Relaxed structures from a DFT study of Mg on Hf's site in a stack of monoclinic HfO2(010) between TiN(001) electrodes

They can include metastable forms and reference structures, such as a clean host or a free molecule. Learned potentials proposed many of the starting structures, and made any amorphous part.

A periodic cell (Hf55MgN60O112Ti60), relaxed in r2SCAN:
288
Lattice="10.59 0 0 3.6134 10.0883 0 0.1023 0.1834 29.9502" pbc="T T T"
Ti 7.38 0.658 0.048
Ti 3.296 1.383 0.023
Ti 8.031 4.897 0.021
N 5.961 5.304 0.013
N 12.423 6.157 0.024
Ti 6.285 7.406 0.022
Ti 8.652 9.098 0.007
N 6.581 9.478 0.019
N 9.417 0.245 0.066
N 5.311 1.086 0.066
Ti 9.703 2.361 0.071
Ti 5.708 3.177 0.053
Ti 1.482 4.114 0.064
N 10.714 8.665 0.067
Ti 4.481 9.838 0.069
Ti 12.699 8.252 0.165
N 7.381 0.681 2.136
N 3.27 1.51 2.08
Ti 1.215 1.928 2.093
N 9.75 2.372 2.118
Ti 7.701 2.795 2.121
N 5.644 3.2 2.094
Ti 3.585 3.633 2.07
N 1.528 4.035 2.109
Ti 10.07 4.483 2.111
N 8.011 4.888 2.101
Ti 5.958 5.308 2.106
N 3.9 5.721 2.091
Ti 12.424 6.126 2.143
N 10.375 6.567 2.126
Ti 8.322 6.983 2.111
N 6.275 7.391 2.099
Ti 4.228 7.804 2.094
N 12.741 8.244 2.131
N 8.627 9.079 2.13
Ti 6.587 9.486 2.128
N 4.516 9.916 2.117
Ti 9.432 0.28 2.156
Ti 5.321 1.084 2.153
Ti 10.66 8.658 2.167
N 9.437 0.262 4.236
N 5.326 1.104 4.237
Ti 3.27 1.524 4.205
N 1.219 1.94 4.201
Ti 9.754 2.367 4.223
N 7.695 2.788 4.229
Ti 5.64 3.214 4.173
N 3.587 3.617 4.203
Ti 1.528 4.046 4.211
N 10.066 4.466 4.244
Ti 8.011 4.886 4.244
N 5.956 5.298 4.22
Ti 3.906 5.714 4.235
N 12.434 6.142 4.244
N 8.323 6.983 4.246
Ti 6.268 7.393 4.237
N 4.211 7.819 4.208
Ti 12.741 8.247 4.246
N 6.575 9.503 4.235
Ti 4.518 9.92 4.214
Ti 7.387 0.687 4.262
Ti 10.37 6.565 4.279
N 10.685 8.671 4.266
Ti 8.635 9.071 4.263
Ti 9.456 0.272 6.324
Ti 5.323 1.141 6.317
N 3.274 1.521 6.336
Ti 1.241 1.959 6.292
N 9.752 2.365 6.331
Ti 7.668 2.8 6.331
N 5.636 3.205 6.342
Ti 3.601 3.606 6.312
Ti 5.949 5.269 6.334
N 3.899 5.716 6.337
N 6.266 7.391 6.342
Ti 4.219 7.816 6.314
N 12.748 8.251 6.341
Ti 6.581 9.508 6.346
N 4.525 9.928 6.321
N 7.388 0.692 6.37
N 1.538 4.044 6.353
Ti 10.062 4.459 6.388
N 8.004 4.88 6.354
Ti 12.432 6.136 6.357
N 10.379 6.564 6.364
Ti 8.324 6.974 6.391
Ti 10.675 8.672 6.391
N 8.632 9.101 6.359
Ti 7.396 0.803 8.427
N 5.337 1.118 8.436
N 1.231 1.954 8.365
Ti 9.809 2.303 8.39
N 7.667 2.792 8.439
N 3.572 3.61 8.408
Ti 1.563 4.007 8.435
Ti 7.933 4.79 8.411
Ti 3.916 5.707 8.405
Ti 10.413 6.548 8.391
Ti 6.201 7.381 8.398
N 4.215 7.827 8.382
Ti 12.822 8.294 8.386
Ti 8.611 9.174 8.376
Ti 4.52 9.936 8.384
N 9.472 0.264 8.466
Ti 3.255 1.57 8.469
N 5.941 5.276 8.515
N 12.442 6.18 8.532
N 8.345 6.978 8.545
N 10.669 8.697 8.544
N 6.577 9.485 8.531
N 10.05 4.449 8.576
Ti 5.579 3.169 8.758
O 3.198 1.369 10.4
O 4.515 9.895 10.447
O 7.724 0.627 10.527
O 9.909 2.254 10.465
O 3.893 5.771 10.46
O 6.37 7.349 10.485
O 12.648 8.339 10.546
O 5.347 3.342 10.563
O 12.034 4.314 10.566
O 7.986 4.938 10.576
O 10.42 6.627 10.663
Hf 8.296 6.909 10.747
Hf 10.652 8.933 10.726
O 8.584 8.996 10.684
Hf 10.017 4.151 10.809
Hf 6.446 9.596 10.805
Hf 12.637 6.257 10.894
Hf 9.709 0.329 11.169
Hf 5.654 5.213 11.318
Mg 3.223 2.84 11.638
O 1.606 2.644 12.748
O 5.363 6.657 12.669
O 4.138 4.25 12.807
O 9.679 4.205 12.816
O 10.972 8.997 12.789
O 6.278 9.341 12.845
O 9.291 1.366 12.922
O 4.278 1.601 12.923
O 6.769 4.231 12.898
O 12.574 6.183 12.879
O 8.517 6.825 12.859
O 3.337 9.097 12.861
Hf 4.806 8.052 13.807
Hf 10.706 2.702 13.863
Hf 5.423 2.994 13.862
Hf 9.902 7.811 14.008
Hf 8.211 5.002 14.143
Hf 3.754 0.257 14.294
Hf 2.884 5.115 14.275
Hf 12.693 9.95 14.298
O 9.967 6.104 14.934
O 10.726 1.01 15.009
O 5.528 1.195 14.998
O 4.455 6.235 15.012
O 8.589 8.812 15.174
O 1.478 3.783 15.258
O 4.183 3.697 15.397
O 9.399 3.724 15.398
O 6.805 3.752 15.366
O 11.245 8.729 15.386
O 5.971 8.843 15.373
O 3.317 8.695 15.476
O 7.271 6.241 15.591
O 8.161 1.132 15.722
O 2.787 1.227 15.7
O 12.56 6.174 15.81
Hf 6.462 0.135 16.416
Hf 10.87 5.094 16.436
Hf 5.561 5.18 16.37
Hf 4.714 10.146 16.483
Hf 7.307 7.894 16.819
Hf 2.856 2.902 16.878
Hf 8.152 2.869 16.855
Hf 12.615 7.867 16.912
O 1.14 1.83 17.538
O 10.856 6.84 17.55
O 5.617 6.879 17.52
O 6.453 1.807 17.568
O 8.744 9.28 17.802
O 9.584 4.245 17.914
O 4.295 4.284 17.891
O 1.647 4.264 17.978
O 6.936 4.278 17.973
O 3.458 9.304 17.957
O 6.119 9.307 17.978
O 11.395 9.294 18.01
O 3.795 1.83 18.322
O 8.229 6.85 18.321
O 9.071 1.81 18.357
O 2.95 6.855 18.392
Hf 5.532 2.904 19.01
Hf 10.802 2.875 19.024
Hf 4.689 7.912 19.038
Hf 9.954 7.916 19.001
Hf 8.226 5.108 19.445
Hf 7.392 10.183 19.428
Hf 2.95 5.12 19.466
Hf 12.668 10.175 19.459
O 10.795 1.146 20.109
O 5.515 1.155 20.12
O 4.688 6.17 20.112
O 9.957 6.19 20.124
O 1.521 3.745 20.476
O 6.821 3.729 20.489
O 5.951 8.803 20.475
O 8.599 8.803 20.542
O 11.237 8.783 20.514
O 4.177 3.742 20.583
O 9.454 3.728 20.573
O 3.311 8.788 20.576
O 2.873 1.141 20.911
O 7.299 6.19 20.901
O 8.158 1.137 20.98
O 12.64 6.189 20.959
Hf 1.114 0.141 21.592
Hf 5.611 5.129 21.608
Hf 10.888 5.137 21.579
Hf 10.031 10.208 21.613
Hf 2.894 2.839 22.049
Hf 7.308 7.909 21.995
Hf 12.62 7.933 22.031
Hf 8.22 2.847 22.113
O 1.157 1.857 22.695
O 5.574 6.878 22.71
O 6.459 1.791 22.835
O 10.927 6.824 22.758
O 9.605 4.343 23.042
O 6.942 4.242 23.113
O 1.747 4.251 23.106
O 4.317 4.277 23.114
O 6.123 9.334 23.081
O 8.727 9.34 23.094
O 11.402 9.3 23.132
O 3.442 9.396 23.063
O 8.248 6.861 23.44
O 3.739 1.827 23.61
O 9.272 1.826 23.552
O 2.95 6.963 23.599
Hf 10.881 3.042 24.21
Hf 9.941 7.905 24.17
Hf 4.708 8.102 24.161
Hf 5.466 2.9 24.274
Hf 2.996 5.208 24.544
Hf 8.174 5.15 24.594
Hf 7.343 10.072 24.631
Hf 12.614 10.102 24.653
O 5.197 1.25 25.535
O 11.859 4.803 25.468
O 4.742 6.558 25.532
O 0.918 1.843 25.643
O 9.369 3.776 25.636
O 6.795 3.924 25.612
O 9.619 6.348 25.586
O 8.558 8.719 25.602
O 11.148 8.88 25.58
O 5.861 9.064 25.621
O 4.131 3.96 25.724
O 3.297 8.864 25.698
O 7.971 1.351 25.767
Hf 10.004 10.154 26.627
Hf 6.034 5.44 26.922
Hf 10.524 4.868 27.046
Hf 7.915 2.866 27.215
Hf 8.495 7.274 27.235
Hf 4.569 8.138 27.212
Hf 1.163 1.832 27.625
O 8.134 5.069 27.738
O 3.189 1.821 27.808
Hf 3.718 3.75 27.77
O 6.439 7.369 27.758
O 9.88 2.801 27.889
O 5.836 3.517 27.891
O 1.643 4.041 27.886
O 4.12 5.933 27.853
O 10.388 6.66 27.931
O 4.5 9.994 27.94
O 8.906 9.164 27.99
O 7.337 1.083 28.061
N 4.285 8.002 29.765
N 1.291 2.073 29.895
N 7.811 2.982 29.897
N 3.692 3.799 29.888
N 10.169 4.661 29.943
Ti 3.997 5.991 29.943
Ti 10.5 6.761 29.939
N 8.423 7.163 29.876

A periodic cell (Hf55MgN60O112Ti60), relaxed in r2SCAN:
288
Lattice="10.59 0 0 3.6134 10.0883 0 0.1023 0.1834 29.9502" pbc="T T T"
Ti 7.37 0.67 0.05
Ti 3.287 1.394 0.026
N 10.059 4.487 -0.003
Ti 8.023 4.906 0.022
N 5.953 5.314 0.017
N 12.414 6.168 0.026
Ti 6.278 7.415 0.024
Ti 8.643 9.108 0.005
N 6.572 9.488 0.02
N 9.409 0.256 0.068
N 5.302 1.097 0.068
Ti 9.695 2.372 0.073
Ti 5.7 3.189 0.055
Ti 12.064 4.125 0.066
N 10.705 8.676 0.068
Ti 4.473 9.846 0.071
Ti 12.69 8.264 0.167
N 7.371 0.695 2.139
N 3.26 1.524 2.083
Ti 1.204 1.942 2.095
N 9.74 2.385 2.121
Ti 7.691 2.808 2.124
N 5.633 3.213 2.097
Ti 3.575 3.647 2.073
N 1.518 4.049 2.111
Ti 10.059 4.497 2.114
N 8.001 4.902 2.103
Ti 5.948 5.321 2.108
N 3.89 5.735 2.093
Ti 12.413 6.14 2.145
N 10.365 6.581 2.127
Ti 8.313 6.996 2.114
N 6.265 7.405 2.1
Ti 4.218 7.818 2.096
N 12.73 8.258 2.134
N 8.617 9.092 2.131
Ti 6.578 9.5 2.13
N 4.506 9.929 2.119
Ti 9.421 0.293 2.158
Ti 5.311 1.098 2.155
Ti 10.649 8.672 2.169
N 9.425 0.279 4.239
N 5.314 1.121 4.24
Ti 3.258 1.543 4.207
N 1.208 1.957 4.203
Ti 9.742 2.384 4.225
N 7.683 2.805 4.232
Ti 5.628 3.231 4.178
N 3.575 3.635 4.206
Ti 1.516 4.064 4.212
N 10.054 4.484 4.247
Ti 7.999 4.903 4.247
N 5.944 5.316 4.222
Ti 3.894 5.732 4.237
N 12.422 6.16 4.248
N 8.311 7 4.248
Ti 6.257 7.411 4.237
N 4.2 7.836 4.21
Ti 12.729 8.264 4.248
N 6.564 9.521 4.235
Ti 4.506 9.938 4.216
Ti 7.375 0.704 4.265
Ti 10.359 6.582 4.282
N 10.674 8.688 4.269
Ti 8.624 9.089 4.266
Ti 9.442 0.292 6.328
Ti 5.31 1.16 6.319
N 3.261 1.544 6.34
Ti 1.226 1.981 6.293
N 9.739 2.385 6.334
Ti 7.657 2.82 6.335
N 5.622 3.226 6.348
Ti 3.586 3.629 6.316
Ti 5.935 5.292 6.337
N 3.886 5.738 6.344
N 6.253 7.415 6.341
Ti 4.206 7.836 6.314
N 12.735 8.271 6.343
Ti 6.569 9.533 6.345
N 4.512 9.949 6.32
N 7.375 0.712 6.374
N 1.524 4.066 6.355
Ti 10.048 4.481 6.394
N 7.989 4.901 6.356
Ti 12.419 6.156 6.363
N 10.365 6.585 6.369
Ti 8.31 6.997 6.391
Ti 10.663 8.692 6.394
N 8.619 9.121 6.36
Ti 7.381 0.824 8.433
N 5.32 1.139 8.441
N 1.216 1.979 8.363
Ti 9.796 2.324 8.393
N 7.654 2.814 8.443
N 3.556 3.639 8.413
Ti 1.549 4.031 8.439
Ti 7.908 4.821 8.41
Ti 3.912 5.732 8.415
Ti 10.391 6.574 8.399
Ti 6.187 7.419 8.4
N 4.2 7.852 8.383
Ti 12.808 8.312 8.387
Ti 8.596 9.197 8.376
Ti 4.51 9.959 8.38
N 9.46 0.285 8.475
Ti 3.235 1.599 8.474
N 5.925 5.303 8.511
N 12.429 6.199 8.54
N 10.654 8.719 8.546
N 6.565 9.524 8.527
N 10.029 4.472 8.572
N 8.328 7.003 8.555
Ti 5.567 3.183 8.739
O 3.134 1.431 10.423
O 4.507 9.92 10.445
O 7.71 0.642 10.532
O 9.916 2.277 10.479
O 5.331 3.319 10.549
O 3.906 5.81 10.505
O 6.343 7.44 10.453
O 12.634 8.352 10.537
O 12.008 4.325 10.568
O 7.94 4.973 10.587
O 10.388 6.647 10.654
Hf 10.636 8.944 10.729
O 8.571 9.029 10.695
Hf 9.978 4.189 10.785
Hf 8.242 6.947 10.776
Hf 6.441 9.635 10.812
Hf 12.625 6.273 10.889
Hf 9.699 0.325 11.144
Hf 5.659 5.162 11.357
Mg 3.252 2.912 11.643
O 5.715 6.614 12.736
O 9.683 4.187 12.803
O 4.241 4.302 12.784
O 10.998 9.004 12.782
O 6.279 9.359 12.838
O 9.431 1.353 12.908
O 6.831 4.088 12.877
O 12.572 6.211 12.872
O 8.582 6.814 12.856
O 3.378 9.015 12.858
O 4.187 1.629 12.96
O 1.808 3.228 13.047
Hf 4.855 7.945 13.807
Hf 10.717 2.759 13.918
Hf 5.441 2.953 13.875
Hf 9.972 7.772 14.006
Hf 8.188 4.99 14.115
Hf 2.753 4.923 14.174
Hf 3.781 0.212 14.301
Hf 12.774 9.918 14.285
O 5.593 1.127 14.929
O 9.972 6.057 14.939
O 4.433 6.166 14.93
O 10.807 1.005 14.977
O 8.638 8.76 15.174
O 9.38 3.672 15.347
O 5.995 8.796 15.346
O 4.143 3.642 15.368
O 1.411 3.694 15.433
O 6.777 3.739 15.374
O 11.308 8.692 15.37
O 3.363 8.681 15.484
O 7.265 6.209 15.577
O 8.203 1.099 15.71
O 2.842 1.171 15.735
O 12.574 6.096 15.781
Hf 5.509 5.175 16.323
Hf 10.118 10.175 16.399
Hf 10.859 5.085 16.47
Hf 4.747 10.113 16.483
Hf 8.143 2.838 16.846
Hf 7.329 7.854 16.809
Hf 2.85 2.878 16.893
Hf 12.651 7.804 16.883
O 6.451 1.771 17.534
O 5.61 6.857 17.49
O 1.156 1.777 17.566
O 10.883 6.823 17.553
O 8.769 9.251 17.793
O 9.574 4.207 17.899
O 4.291 4.256 17.872
O 1.64 4.237 18.028
O 6.936 4.24 17.98
O 3.482 9.272 17.957
O 6.146 9.267 17.966
O 11.422 9.259 17.99
O 3.806 1.806 18.338
O 8.243 6.817 18.308
O 9.07 1.783 18.353
O 2.967 6.817 18.386
Hf 10.805 2.844 19.029
Hf 5.541 2.88 18.996
Hf 4.703 7.882 19.031
Hf 9.968 7.898 18.999
Hf 8.224 5.077 19.44
Hf 12.681 10.143 19.447
Hf 7.406 10.159 19.422
Hf 2.955 5.09 19.474
O 5.537 1.126 20.106
O 10.798 1.12 20.113
O 4.703 6.143 20.106
O 9.967 6.163 20.112
O 1.523 3.711 20.5
O 6.825 3.701 20.493
O 5.961 8.781 20.467
O 8.612 8.776 20.538
O 11.248 8.761 20.504
O 4.186 3.714 20.576
O 9.456 3.705 20.567
O 3.323 8.757 20.573
O 2.888 1.112 20.915
O 7.307 6.166 20.896
O 8.17 1.11 20.978
O 12.647 6.165 20.96
Hf 5.618 5.105 21.605
Hf 10.89 5.118 21.576
Hf 4.737 10.205 21.589
Hf 10.042 10.189 21.607
Hf 2.897 2.816 22.045
Hf 7.316 7.888 21.988
Hf 12.628 7.913 22.028
Hf 8.223 2.823 22.106
O 1.164 1.83 22.7
O 5.582 6.856 22.706
O 6.463 1.771 22.831
O 10.932 6.806 22.755
O 9.607 4.324 23.037
O 1.75 4.228 23.111
O 6.945 4.22 23.113
O 4.32 4.258 23.109
O 6.132 9.31 23.077
O 8.734 9.323 23.089
O 11.409 9.28 23.128
O 3.448 9.377 23.059
O 8.256 6.844 23.435
O 3.744 1.81 23.613
O 9.276 1.808 23.55
O 2.956 6.945 23.596
Hf 10.882 3.023 24.207
Hf 9.947 7.891 24.166
Hf 4.715 8.083 24.156
Hf 5.469 2.885 24.271
Hf 2.995 5.19 24.539
Hf 8.176 5.135 24.59
Hf 7.349 10.056 24.625
Hf 12.617 10.088 24.65
O 5.202 1.238 25.534
O 11.859 4.799 25.469
O 4.748 6.548 25.531
O 0.916 1.837 25.648
O 9.369 3.767 25.634
O 6.794 3.916 25.612
O 9.618 6.338 25.585
O 8.564 8.707 25.599
O 11.15 8.868 25.577
O 5.862 9.057 25.618
O 4.132 3.952 25.724
O 3.299 8.853 25.694
O 7.979 1.339 25.771
Hf 10.008 10.146 26.626
Hf 6.032 5.438 26.918
Hf 10.521 4.869 27.041
Hf 7.911 2.864 27.213
Hf 8.491 7.272 27.232
Hf 4.57 8.141 27.208
Hf 1.158 1.835 27.63
O 8.129 5.069 27.738
O 3.183 1.828 27.815
Hf 3.713 3.756 27.77
O 6.436 7.368 27.757
O 9.875 2.806 27.892
O 5.83 3.522 27.895
O 1.638 4.047 27.889
O 4.116 5.939 27.853
O 10.383 6.661 27.931
O 4.495 9.996 27.94
O 8.899 9.165 27.988
O 7.327 1.087 28.062
N 4.277 8.011 29.77
N 1.283 2.082 29.898
N 7.803 2.991 29.9
N 3.684 3.81 29.89
Ti 3.988 6.002 29.943
Ti 10.491 6.771 29.939
N 8.415 7.172 29.878
